Relaxed structures from a DFT study of these cases:
- a 2-atom Ti cluster on α-cristobalite SiO2(101) with 4.9 F per nm²
- a single Ti adatom on α-cristobalite SiO2(101) with 4.9 F per nm²
- a 3-atom Ti cluster on α-cristobalite SiO2(101) with 4.9 F per nm²
- a 4-atom Ti cluster on α-cristobalite SiO2(101) with 4.9 F per nm²
- a 5-atom Ti cluster on α-cristobalite SiO2(101) with 4.9 F per nm²
- a 6-atom Ti cluster on α-cristobalite SiO2(101) with 4.9 F per nm²

They can include metastable forms and reference structures, such as a clean host or a free molecule. Learned potentials proposed many of the starting structures, and made any amorphous part.

A slab (F8H8O56Si32Ti3, net moment 2 μB), relaxed in rev-vdW-DF2 with the first 40 atoms held:
107
Lattice="12.8567 0 0 -2.0524 12.6918 0 0 0 26.7" pbc="T T F"
H 7.08 2.814 2
H 3.353 5.987 2
H -0.375 9.16 2
H 8.755 12.333 2
H 1.73 0.184 2.474
H 10.859 3.357 2.474
H 7.132 6.53 2.474
H 3.405 9.703 2.474
O 5.86 1.102 3.332
O 2.133 4.275 3.332
O 11.262 7.448 3.332
O 7.535 10.621 3.332
Si 6.589 2.542 3.355
Si 2.862 5.715 3.355
Si -0.866 8.888 3.355
Si 8.264 12.061 3.355
Si 2.254 0.294 3.843
O 9.267 0.518 3.774
Si 11.383 3.467 3.843
O 5.539 3.691 3.774
Si 7.656 6.64 3.843
O 1.812 6.864 3.774
Si 3.929 9.813 3.843
O 10.941 10.037 3.774
O 0 2.816 3.898
O 9.129 5.989 3.898
O 5.402 9.162 3.898
O 1.675 12.335 3.898
Si 5.232 0.017 4.345
O 2.383 1.84 4.29
Si 1.505 3.19 4.345
O 11.512 5.013 4.29
Si 10.634 6.363 4.345
O 7.785 8.186 4.29
Si 6.907 9.536 4.345
O 4.058 11.359 4.29
O 7.806 2.578 4.414
O 4.078 5.75 4.414
O 0.351 8.923 4.414
O 9.48 12.096 4.414
Si 9.108 1.719 4.856
O 10.417 2.677 4.893
Si 5.378 4.89 4.864
O 6.688 5.847 4.893
Si 1.649 8.061 4.864
O 2.96 9.02 4.893
Si 10.773 11.226 4.877
O -0.769 12.188 4.892
O 1.555 3.833 5.841
O 10.597 7.035 5.822
O 7.002 10.188 5.828
O 5.271 0.615 5.869
O 8.897 1.122 6.349
O 5.17 4.296 6.362
O 1.433 7.456 6.356
O 10.546 10.63 6.375
O 0.276 2.089 7.317
Si 1.003 3.543 7.338
O 5.688 8.44 7.269
Si 6.431 9.892 7.311
O 1.842 11.596 7.331
Si 4.676 0.327 7.353
O 9.405 5.346 7.437
Si 10.12 6.814 7.363
O 5.309 11.049 7.639
Si 9.531 1.296 7.836
O 3.656 1.516 7.767
O -0.072 4.671 7.768
Si 2.082 7.596 7.843
O 9.102 7.975 7.842
O 10.998 0.604 7.911
O 7.293 3.783 7.894
Si 5.812 4.445 7.852
O 3.572 6.954 7.855
O -0.25 10.059 7.946
Si -1.715 10.772 7.885
Si 12.516 0.989 8.328
O 9.705 2.85 8.265
O 5.968 6.002 8.298
O 11.462 6.858 8.27
Si 5.077 7.35 8.295
O 2.205 9.157 8.286
Si 1.262 10.471 8.348
O -1.484 12.344 8.275
O 2.221 3.601 8.414
Si 8.792 4.187 8.373
O 5.86 0.319 8.486
O 7.556 9.999 8.465
Si 5.191 12.223 8.741
O 8.503 0.532 8.839
Si 3.516 2.73 8.838
Si -0.208 5.918 8.803
O 4.843 3.654 8.885
O 1.166 6.774 8.894
O 10.147 10.14 9.009
Si 8.883 8.921 9.212
F 12.552 1.567 9.81
F 5.061 7.986 9.76
F 1.31 11.057 9.825
F 8.771 4.668 9.885
F -0.523 5.361 10.25
F 5.185 11.495 10.194
F 3.293 2.143 10.29
F 10.05 7.81 10.281
Ti 7.185 10.102 10.578
Ti 9.468 10.874 10.961
Ti 8.984 8.669 11.726

A slab (F8H8O56Si32Ti3, net moment 4 μB), relaxed in PBEsol with the first 40 atoms held:
107
Lattice="12.8567 0 0 -2.0524 12.6918 0 0 0 26.7" pbc="T T F"
H 7.08 2.814 2
H 3.353 5.987 2
H -0.375 9.16 2
H 8.755 12.333 2
H 1.73 0.184 2.474
H 10.859 3.357 2.474
H 7.132 6.53 2.474
H 3.405 9.703 2.474
O 5.86 1.102 3.332
O 2.133 4.275 3.332
O 11.262 7.448 3.332
O 7.535 10.621 3.332
Si 6.589 2.542 3.355
Si 2.862 5.715 3.355
Si -0.866 8.888 3.355
Si 8.264 12.061 3.355
Si 2.254 0.294 3.843
O 9.267 0.518 3.774
Si 11.383 3.467 3.843
O 5.539 3.691 3.774
Si 7.656 6.64 3.843
O 1.812 6.864 3.774
Si 3.929 9.813 3.843
O 10.941 10.037 3.774
O 0 2.816 3.898
O 9.129 5.989 3.898
O 5.402 9.162 3.898
O 1.675 12.335 3.898
Si 5.232 0.017 4.345
O 2.383 1.84 4.29
Si 1.505 3.19 4.345
O 11.512 5.013 4.29
Si 10.634 6.363 4.345
O 7.785 8.186 4.29
Si 6.907 9.536 4.345
O 4.058 11.359 4.29
O 7.806 2.578 4.414
O 4.078 5.75 4.414
O 0.351 8.923 4.414
O 9.48 12.096 4.414
Si 9.104 1.718 4.86
O 10.413 2.673 4.885
Si 5.38 4.895 4.858
O 6.689 5.85 4.884
Si 1.649 8.071 4.854
O 2.97 9.008 4.879
Si 10.789 11.228 4.867
O -0.78 12.209 4.875
O 5.246 0.631 5.848
O 6.976 10.174 5.835
O 1.532 3.811 5.85
O 10.646 6.974 5.852
O 10.669 10.56 6.338
O 8.872 1.151 6.365
O 5.176 4.363 6.378
O 1.407 7.51 6.353
Si 4.63 0.39 7.336
Si 0.933 3.598 7.341
O 5.593 8.489 7.292
Si 6.374 9.914 7.306
O 0.094 2.216 7.363
O 9.317 5.328 7.41
Si 10.08 6.76 7.351
O 1.78 11.7 7.409
O 5.298 11.081 7.648
O 3.681 1.659 7.702
O -0.057 4.829 7.707
O 9.04 7.945 7.727
Si 2.024 7.727 7.837
Si -1.601 10.809 7.849
Si 9.454 1.308 7.875
Si 5.737 4.533 7.892
O 3.469 6.949 7.887
O 10.912 0.634 7.977
O 7.198 3.852 8.016
O -0.151 10.167 8.114
O -1.569 12.412 8.081
O 2.316 9.264 8.244
Si 12.444 1.018 8.324
O 9.588 2.858 8.323
O 5.899 6.094 8.345
Si 4.957 7.395 8.287
O 5.878 0.467 8.405
Si 8.719 4.214 8.414
O 11.281 6.827 8.437
O 7.531 9.958 8.434
O 2.113 3.606 8.454
Si 1.307 10.749 8.731
Si 5.112 12.264 8.733
Si 3.46 2.793 8.822
Si -0.24 5.998 8.81
Si 8.892 9.148 8.807
O 8.465 0.506 8.89
O 4.717 3.808 8.909
O 1.033 6.988 8.892
O 10.167 10.122 8.853
F 4.892 8.114 9.74
F 0.477 12.165 9.662
F 12.547 1.493 9.831
F 8.788 4.76 9.897
Ti 3.166 9.857 10.113
F 4.911 11.485 10.142
F 3.309 2.179 10.272
F -0.424 5.378 10.252
F 8.689 8.546 10.254
Ti 1.545 11.371 11.167
Ti 1.323 9.159 11.586

A slab (F8H8O56Si32Ti3, net moment 4 μB), relaxed in rev-vdW-DF2 with the first 40 atoms held:
107
Lattice="12.8567 0 0 -2.0524 12.6918 0 0 0 26.7" pbc="T T F"
H 7.08 2.814 2
H 3.353 5.987 2
H -0.375 9.16 2
H 8.755 12.333 2
H 1.73 0.184 2.474
H 10.859 3.357 2.474
H 7.132 6.53 2.474
H 3.405 9.703 2.474
O 5.86 1.102 3.332
O 2.133 4.275 3.332
O 11.262 7.448 3.332
O 7.535 10.621 3.332
Si 6.589 2.542 3.355
Si 2.862 5.715 3.355
Si -0.866 8.888 3.355
Si 8.264 12.061 3.355
Si 2.254 0.294 3.843
O 9.267 0.518 3.774
Si 11.383 3.467 3.843
O 5.539 3.691 3.774
Si 7.656 6.64 3.843
O 1.812 6.864 3.774
Si 3.929 9.813 3.843
O 10.941 10.037 3.774
O 0 2.816 3.898
O 9.129 5.989 3.898
O 5.402 9.162 3.898
O 1.675 12.335 3.898
Si 5.232 0.017 4.345
O 2.383 1.84 4.29
Si 1.505 3.19 4.345
O 11.512 5.013 4.29
Si 10.634 6.363 4.345
O 7.785 8.186 4.29
Si 6.907 9.536 4.345
O 4.058 11.359 4.29
O 7.806 2.578 4.414
O 4.078 5.75 4.414
O 0.351 8.923 4.414
O 9.48 12.096 4.414
Si 9.103 1.715 4.866
O 10.415 2.673 4.895
Si 5.378 4.891 4.864
O 6.689 5.85 4.894
Si 1.647 8.068 4.861
O 2.971 9.008 4.889
Si 10.787 11.224 4.873
O -0.778 12.206 4.885
O 1.535 3.83 5.846
O 10.649 6.992 5.848
O 6.976 10.184 5.835
O 5.242 0.639 5.851
O 10.657 10.533 6.336
O 8.862 1.137 6.368
O 5.168 4.335 6.377
O 1.397 7.491 6.355
Si 4.62 0.395 7.338
O 0.105 2.198 7.328
Si 0.921 3.599 7.331
Si 10.067 6.766 7.343
O 5.581 8.489 7.276
Si 6.358 9.922 7.302
O 9.309 5.324 7.379
O 1.793 11.685 7.415
O 5.281 11.094 7.642
O 3.651 1.652 7.705
O -0.1 4.809 7.699
O 9.015 7.946 7.722
Si 2.024 7.692 7.84
Si -1.605 10.784 7.846
Si 9.463 1.297 7.874
Si 5.743 4.508 7.888
O 3.476 6.914 7.878
O 10.92 0.611 7.962
O 7.205 3.817 8.007
O -0.152 10.136 8.109
O -1.557 12.393 8.055
Si 12.458 1.001 8.298
O 9.615 2.854 8.309
O 5.921 6.078 8.32
Si 4.966 7.376 8.27
O 2.319 9.226 8.267
O 5.865 0.478 8.417
Si 8.729 4.205 8.394
O 11.263 6.83 8.44
O 7.511 9.963 8.441
O 2.096 3.62 8.455
Si 1.305 10.728 8.73
Si 5.105 12.274 8.738
Si 3.44 2.795 8.828
Si -0.266 5.98 8.812
Si 8.871 9.146 8.813
O 8.466 0.509 8.899
O 4.714 3.796 8.912
O 1.032 6.943 8.893
O 10.156 10.113 8.86
F 4.903 8.086 9.733
F 0.452 12.157 9.67
F 12.568 1.491 9.806
F 8.797 4.769 9.875
F 4.894 11.486 10.146
Ti 3.131 9.829 10.181
F 3.28 2.179 10.281
F -0.461 5.348 10.253
F 8.666 8.53 10.259
Ti 1.48 11.344 11.216
Ti 1.295 9.121 11.685

A slab (F8H8O56Si32Ti4, net moment 2 μB), relaxed in r2SCAN+rVV10 with the first 40 atoms held:
108
Lattice="12.8567 0 0 -2.0524 12.6918 0 0 0 26.7" pbc="T T F"
H 7.08 2.814 2
H 3.353 5.987 2
H -0.375 9.16 2
H 8.755 12.333 2
H 1.73 0.184 2.474
H 10.859 3.357 2.474
H 7.132 6.53 2.474
H 3.405 9.703 2.474
O 5.86 1.102 3.332
O 2.133 4.275 3.332
O 11.262 7.448 3.332
O 7.535 10.621 3.332
Si 6.589 2.542 3.355
Si 2.862 5.715 3.355
Si -0.866 8.888 3.355
Si 8.264 12.061 3.355
Si 2.254 0.294 3.843
O 9.267 0.518 3.774
Si 11.383 3.467 3.843
O 5.539 3.691 3.774
Si 7.656 6.64 3.843
O 1.812 6.864 3.774
Si 3.929 9.813 3.843
O 10.941 10.037 3.774
O 0 2.816 3.898
O 9.129 5.989 3.898
O 5.402 9.162 3.898
O 1.675 12.335 3.898
Si 5.232 0.017 4.345
O 2.383 1.84 4.29
Si 1.505 3.19 4.345
O 11.512 5.013 4.29
Si 10.634 6.363 4.345
O 7.785 8.186 4.29
Si 6.907 9.536 4.345
O 4.058 11.359 4.29
O 7.806 2.578 4.414
O 4.078 5.75 4.414
O 0.351 8.923 4.414
O 9.48 12.096 4.414
Si 9.101 1.718 4.85
Si 5.372 4.891 4.846
Si 1.646 8.063 4.84
Si 10.778 11.238 4.846
O 10.407 2.67 4.867
O 6.68 5.844 4.866
O 2.953 9.017 4.868
O -0.773 12.191 4.866
O 5.296 0.624 5.842
O 1.544 3.864 5.804
O 6.985 10.205 5.815
O 10.659 6.939 5.856
O 8.887 1.135 6.343
O 5.143 4.319 6.337
O 1.415 7.467 6.32
O 10.583 10.654 6.338
O 0.134 2.176 7.2
Si 0.91 3.605 7.258
O 5.708 8.49 7.26
Si 6.446 9.92 7.303
Si 4.779 0.443 7.36
Si 10.203 6.733 7.396
O 1.89 11.748 7.422
O 9.375 5.342 7.514
O -0.076 4.793 7.673
O 5.379 11.046 7.729
Si 9.488 1.296 7.836
O 3.93 1.735 7.757
Si 5.755 4.51 7.815
O 3.578 7.03 7.769
Si 2.083 7.645 7.77
O 9.174 7.935 7.757
Si -1.661 10.86 7.821
O 10.964 0.65 7.9
O 7.207 3.807 7.875
O -0.191 10.209 7.912
Si 12.477 1.063 8.23
O 5.988 6.072 8.19
Si 5.072 7.388 8.232
O 2.202 9.211 8.173
O -1.537 12.428 8.189
O 9.58 2.838 8.285
O 2.093 3.52 8.35
Si 1.321 10.553 8.332
O 5.989 0.391 8.427
Si 8.7 4.18 8.389
O 11.448 6.83 8.412
O 7.641 9.951 8.383
Si 8.962 9.13 8.807
Si 5.224 12.22 8.821
O 8.57 0.476 8.874
O 4.697 3.924 8.908
O 1.211 6.82 8.862
O 10.225 10.123 8.874
Si 3.409 2.67 8.992
Si -0.273 5.775 8.999
F 2.304 1.435 9.625
F 12.526 1.703 9.696
F 5.056 7.948 9.71
F 11.2 4.624 9.775
F 1.387 10.984 9.845
F 8.533 4.632 9.893
F 5.024 11.6 10.25
F 8.742 8.551 10.252
Ti 1.675 3.332 10.563
Ti 1.604 6.021 10.741
Ti 3.853 4.395 10.815
Ti -0.465 4.834 11.335

A slab (F8H8O56Si32Ti4, net moment 4 μB), relaxed in r2SCAN+rVV10 with the first 40 atoms held:
108
Lattice="12.8567 0 0 -2.0524 12.6918 0 0 0 26.7" pbc="T T F"
H 7.08 2.814 2
H 3.353 5.987 2
H -0.375 9.16 2
H 8.755 12.333 2
H 1.73 0.184 2.474
H 10.859 3.357 2.474
H 7.132 6.53 2.474
H 3.405 9.703 2.474
O 5.86 1.102 3.332
O 2.133 4.275 3.332
O 11.262 7.448 3.332
O 7.535 10.621 3.332
Si 6.589 2.542 3.355
Si 2.862 5.715 3.355
Si -0.866 8.888 3.355
Si 8.264 12.061 3.355
Si 2.254 0.294 3.843
O 9.267 0.518 3.774
Si 11.383 3.467 3.843
O 5.539 3.691 3.774
Si 7.656 6.64 3.843
O 1.812 6.864 3.774
Si 3.929 9.813 3.843
O 10.941 10.037 3.774
O 0 2.816 3.898
O 9.129 5.989 3.898
O 5.402 9.162 3.898
O 1.675 12.335 3.898
Si 5.232 0.017 4.345
O 2.383 1.84 4.29
Si 1.505 3.19 4.345
O 11.512 5.013 4.29
Si 10.634 6.363 4.345
O 7.785 8.186 4.29
Si 6.907 9.536 4.345
O 4.058 11.359 4.29
O 7.806 2.578 4.414
O 4.078 5.75 4.414
O 0.351 8.923 4.414
O 9.48 12.096 4.414
Si 9.1 1.721 4.841
Si 5.373 4.888 4.848
Si 1.652 8.068 4.837
Si 10.777 11.237 4.847
O 10.408 2.671 4.866
O 6.679 5.845 4.862
O 2.954 9.022 4.866
O -0.774 12.189 4.866
O 5.291 0.626 5.838
O 1.574 3.793 5.842
O 10.668 6.972 5.849
O 6.928 10.183 5.829
O 8.86 1.137 6.324
O 5.151 4.298 6.326
O 1.453 7.481 6.324
O 10.571 10.631 6.328
Si 4.672 0.489 7.322
Si 1.019 3.553 7.336
O 9.322 5.263 7.298
Si 10.075 6.687 7.323
O 5.614 8.478 7.295
Si 6.368 9.902 7.313
O 0.239 2.137 7.366
O 1.86 11.748 7.398
O 3.716 1.733 7.612
O -0.049 4.751 7.631
O 9.037 7.851 7.729
O 5.313 11.052 7.745
O 10.978 0.643 7.793
Si 9.51 1.289 7.794
Si 5.733 4.459 7.822
Si 2.062 7.685 7.804
Si -1.702 10.795 7.827
O 7.204 3.776 7.883
O 3.517 7.007 7.92
O -0.214 10.172 7.908
O 9.622 2.836 8.242
O 5.945 6.032 8.185
O 2.2 9.247 8.185
Si 12.462 1.011 8.323
Si 8.707 4.156 8.298
Si 5.043 7.353 8.298
Si 1.288 10.57 8.325
O -1.614 12.335 8.266
O 5.908 0.47 8.414
O 11.266 6.695 8.432
O 7.58 9.924 8.378
O 2.154 3.656 8.48
Si -0.212 5.926 8.708
O 8.551 0.489 8.819
O 1.041 6.926 8.805
Si 8.876 9.059 8.788
O 10.191 9.977 8.828
Si 5.173 12.287 8.763
O 4.73 3.8 8.88
Si 3.382 2.517 9.062
F 2.04 1.328 9.494
F 12.289 1.557 9.792
F 8.752 4.748 9.757
F 5.129 7.92 9.764
F 1.342 11.037 9.83
F -0.21 5.237 10.156
F 8.655 8.474 10.225
F 4.897 11.767 10.235
Ti 2.046 4.247 10.686
Ti 5.192 1.202 10.84
Ti 4.552 3.727 10.945
Ti 2.843 1.877 11.37

A slab (F8H8O56Si32Ti4, net moment 4 μB), relaxed in r2SCAN+rVV10 with the first 40 atoms held:
108
Lattice="12.8567 0 0 -2.0524 12.6918 0 0 0 26.7" pbc="T T F"
H 7.08 2.814 2
H 3.353 5.987 2
H -0.375 9.16 2
H 8.755 12.333 2
H 1.73 0.184 2.474
H 10.859 3.357 2.474
H 7.132 6.53 2.474
H 3.405 9.703 2.474
O 5.86 1.102 3.332
O 2.133 4.275 3.332
O 11.262 7.448 3.332
O 7.535 10.621 3.332
Si 6.589 2.542 3.355
Si 2.862 5.715 3.355
Si -0.866 8.888 3.355
Si 8.264 12.061 3.355
Si 2.254 0.294 3.843
O 9.267 0.518 3.774
Si 11.383 3.467 3.843
O 5.539 3.691 3.774
Si 7.656 6.64 3.843
O 1.812 6.864 3.774
Si 3.929 9.813 3.843
O 10.941 10.037 3.774
O 0 2.816 3.898
O 9.129 5.989 3.898
O 5.402 9.162 3.898
O 1.675 12.335 3.898
Si 5.232 0.017 4.345
O 2.383 1.84 4.29
Si 1.505 3.19 4.345
O 11.512 5.013 4.29
Si 10.634 6.363 4.345
O 7.785 8.186 4.29
Si 6.907 9.536 4.345
O 4.058 11.359 4.29
O 7.806 2.578 4.414
O 4.078 5.75 4.414
O 0.351 8.923 4.414
O 9.48 12.096 4.414
Si 9.104 1.718 4.842
Si 1.647 8.069 4.838
O 10.408 2.675 4.865
Si 5.38 4.892 4.85
O 6.681 5.847 4.864
O 2.952 9.019 4.867
Si 10.773 11.233 4.85
O -0.777 12.189 4.864
O 5.263 0.644 5.835
O 1.547 3.828 5.832
O 10.7 7.008 5.828
O 6.92 10.152 5.831
O 8.905 1.135 6.332
O 5.221 4.288 6.342
O 1.409 7.481 6.32
O 10.542 10.637 6.328
O 9.284 5.366 7.242
Si 4.728 0.367 7.331
O 0.258 2.076 7.271
Si 0.992 3.508 7.307
Si 10.049 6.802 7.287
O 1.958 11.614 7.346
Si 6.46 9.938 7.368
O 5.639 8.54 7.456
O 3.659 1.509 7.736
O -0.084 4.641 7.737
O 9.103 7.997 7.706
O 5.418 11.133 7.73
Si 9.522 1.328 7.812
O 3.532 6.984 7.792
Si 2.063 7.623 7.789
O -0.193 10.134 7.798
Si -1.687 10.767 7.809
O 10.983 0.655 7.905
Si 5.768 4.475 7.854
O 7.255 3.852 8.029
O 9.686 2.904 8.159
O -1.522 12.333 8.214
Si 12.509 0.977 8.284
Si 8.791 4.232 8.261
O 5.859 6.02 8.271
O 2.178 9.159 8.264
Si 1.29 10.498 8.291
O 5.938 0.442 8.393
O 2.181 3.556 8.392
O 11.254 6.676 8.408
Si 5.005 7.379 8.358
O 7.71 10.038 8.354
Si -0.227 5.89 8.724
Si 3.495 2.712 8.798
O 4.783 3.666 8.838
O 1.073 6.81 8.788
Si 5.215 12.313 8.798
O 8.527 0.626 8.861
O 10.277 10.011 8.905
Si 8.787 8.97 9.057
F 7.338 7.798 9.572
F 12.589 1.571 9.742
F 9.048 4.827 9.727
F 4.766 7.838 9.847
F 1.242 11.05 9.767
F 3.285 2.128 10.237
F -0.525 5.381 10.214
F 5.015 11.723 10.239
Ti 10.406 6.746 10.793
Ti 10.409 9.342 10.945
Ti 8.274 8.064 11.354
Ti 10.269 7.814 12.958

A slab (F8H8O56Si32Ti4, net moment 4 μB), relaxed in r2SCAN+rVV10 with the first 40 atoms held:
108
Lattice="12.8567 0 0 -2.0524 12.6918 0 0 0 26.7" pbc="T T F"
H 7.08 2.814 2
H 3.353 5.987 2
H -0.375 9.16 2
H 8.755 12.333 2
H 1.73 0.184 2.474
H 10.859 3.357 2.474
H 7.132 6.53 2.474
H 3.405 9.703 2.474
O 5.86 1.102 3.332
O 2.133 4.275 3.332
O 11.262 7.448 3.332
O 7.535 10.621 3.332
Si 6.589 2.542 3.355
Si 2.862 5.715 3.355
Si -0.866 8.888 3.355
Si 8.264 12.061 3.355
Si 2.254 0.294 3.843
O 9.267 0.518 3.774
Si 11.383 3.467 3.843
O 5.539 3.691 3.774
Si 7.656 6.64 3.843
O 1.812 6.864 3.774
Si 3.929 9.813 3.843
O 10.941 10.037 3.774
O 0 2.816 3.898
O 9.129 5.989 3.898
O 5.402 9.162 3.898
O 1.675 12.335 3.898
Si 5.232 0.017 4.345
O 2.383 1.84 4.29
Si 1.505 3.19 4.345
O 11.512 5.013 4.29
Si 10.634 6.363 4.345
O 7.785 8.186 4.29
Si 6.907 9.536 4.345
O 4.058 11.359 4.29
O 7.806 2.578 4.414
O 4.078 5.75 4.414
O 0.351 8.923 4.414
O 9.48 12.096 4.414
Si 9.104 1.723 4.848
Si 5.373 4.898 4.84
Si 1.655 8.056 4.85
Si 10.777 11.237 4.849
O 10.411 2.674 4.867
O 6.69 5.832 4.862
O 2.941 9.032 4.857
O -0.776 12.193 4.867
O 5.264 0.647 5.839
O 1.524 3.817 5.836
O 10.71 7.017 5.817
O 6.914 10.148 5.839
O 5.143 4.321 6.332
O 1.518 7.375 6.301
O 10.559 10.668 6.346
O 8.903 1.193 6.362
O 9.306 5.34 7.221
Si 4.687 0.458 7.331
Si 0.936 3.611 7.318
Si 10.087 6.761 7.272
Si 6.313 9.942 7.332
O 0.192 2.177 7.369
O 5.488 8.59 7.445
O 1.767 11.794 7.375
O 9.032 7.934 7.612
O 3.746 1.728 7.693
O -0.086 4.797 7.694
O 5.388 11.225 7.679
Si 5.782 4.617 7.782
Si 2.122 7.648 7.789
Si -1.72 10.836 7.848
Si 9.468 1.382 7.865
O 7.193 3.801 7.877
O 10.929 0.718 7.984
O 3.57 7.002 8.022
O 2.153 9.254 7.968
O -0.255 10.195 7.954
O 6.086 6.15 8.118
Si 8.691 4.251 8.229
O 9.619 2.949 8.281
Si 1.282 10.547 8.277
O -1.606 12.393 8.266
O 5.864 0.458 8.432
Si 12.452 1.058 8.362
O 2.139 3.668 8.401
O 11.244 6.782 8.396
O 7.572 10.001 8.372
Si 5.01 7.582 8.71
Si 8.849 9.105 8.705
Si 3.497 2.896 8.758
Si -0.241 6.005 8.763
O 1.03 6.979 8.798
Si 5.157 12.343 8.803
O 8.456 0.669 8.887
O 4.715 3.976 8.87
O 10.152 10.032 8.85
F 8.667 5.003 9.651
F 4.095 8.931 9.669
F 12.544 1.612 9.832
F 1.422 10.965 9.789
Ti 6.856 6.601 10.134
F 8.644 8.317 10.084
F 3.367 2.333 10.223
F -0.418 5.395 10.2
F 4.994 11.711 10.232
Ti 4.649 5.382 10.855
Ti 5.008 7.944 11.201
Ti 6.091 6.092 12.564

A slab (F8H8O56Si32Ti4, net moment 4 μB), relaxed in r2SCAN+rVV10 with the first 40 atoms held:
108
Lattice="12.8567 0 0 -2.0524 12.6918 0 0 0 26.7" pbc="T T F"
H 7.08 2.814 2
H 3.353 5.987 2
H -0.375 9.16 2
H 8.755 12.333 2
H 1.73 0.184 2.474
H 10.859 3.357 2.474
H 7.132 6.53 2.474
H 3.405 9.703 2.474
O 5.86 1.102 3.332
O 2.133 4.275 3.332
O 11.262 7.448 3.332
O 7.535 10.621 3.332
Si 6.589 2.542 3.355
Si 2.862 5.715 3.355
Si -0.866 8.888 3.355
Si 8.264 12.061 3.355
Si 2.254 0.294 3.843
O 9.267 0.518 3.774
Si 11.383 3.467 3.843
O 5.539 3.691 3.774
Si 7.656 6.64 3.843
O 1.812 6.864 3.774
Si 3.929 9.813 3.843
O 10.941 10.037 3.774
O 0 2.816 3.898
O 9.129 5.989 3.898
O 5.402 9.162 3.898
O 1.675 12.335 3.898
Si 5.232 0.017 4.345
O 2.383 1.84 4.29
Si 1.505 3.19 4.345
O 11.512 5.013 4.29
Si 10.634 6.363 4.345
O 7.785 8.186 4.29
Si 6.907 9.536 4.345
O 4.058 11.359 4.29
O 7.806 2.578 4.414
O 4.078 5.75 4.414
O 0.351 8.923 4.414
O 9.48 12.096 4.414
Si 9.099 1.719 4.844
Si 5.373 4.888 4.848
Si 1.653 8.07 4.837
Si 10.777 11.238 4.846
O 10.407 2.671 4.865
O 6.679 5.844 4.862
O 2.955 9.022 4.865
O -0.775 12.19 4.865
O 5.259 0.642 5.83
O 1.579 3.797 5.84
O 6.949 10.178 5.827
O 10.671 6.968 5.851
O 8.863 1.139 6.329
O 5.152 4.301 6.329
O 1.458 7.492 6.329
O 10.57 10.634 6.328
Si 4.695 0.504 7.338
O 0.217 2.136 7.335
Si 1.005 3.546 7.321
O 9.303 5.278 7.304
Si 10.073 6.694 7.323
O 5.596 8.508 7.291
Si 6.371 9.923 7.308
O 1.831 11.787 7.416
O -0.046 4.756 7.623
O 3.785 1.771 7.682
O 9.047 7.867 7.727
O 5.343 11.091 7.711
O 10.957 0.648 7.829
Si 9.486 1.293 7.811
Si 5.727 4.487 7.824
Si 2.057 7.71 7.812
Si -1.707 10.805 7.827
O 7.19 3.791 7.92
O 3.51 7.031 7.946
O -0.221 10.183 7.919
O 9.614 2.847 8.238
O 5.946 6.062 8.161
O 2.187 9.272 8.194
Si 12.451 1.019 8.31
Si 8.702 4.167 8.304
Si 5.043 7.381 8.295
Si 1.277 10.599 8.335
O -1.619 12.349 8.258
O 5.936 0.459 8.374
O 11.261 6.687 8.436
O 7.576 9.923 8.383
O 2.119 3.626 8.485
Si -0.209 5.931 8.698
O 8.533 0.516 8.848
O 1.032 6.942 8.806
Si 8.876 9.07 8.789
O 10.185 9.998 8.833
Si 5.164 12.285 8.784
O 4.725 3.862 8.908
Si 3.414 2.63 9.064
F 2.152 1.247 9.529
F 12.35 1.6 9.773
F 8.756 4.746 9.769
F 5.148 7.925 9.768
F 1.312 11.054 9.845
F -0.206 5.225 10.142
F 8.667 8.473 10.224
F 4.944 11.672 10.212
Ti 1.85 4.132 10.826
Ti 4.444 3.74 11.052
Ti 2.85 1.784 11.364
Ti 2.832 3.799 12.997
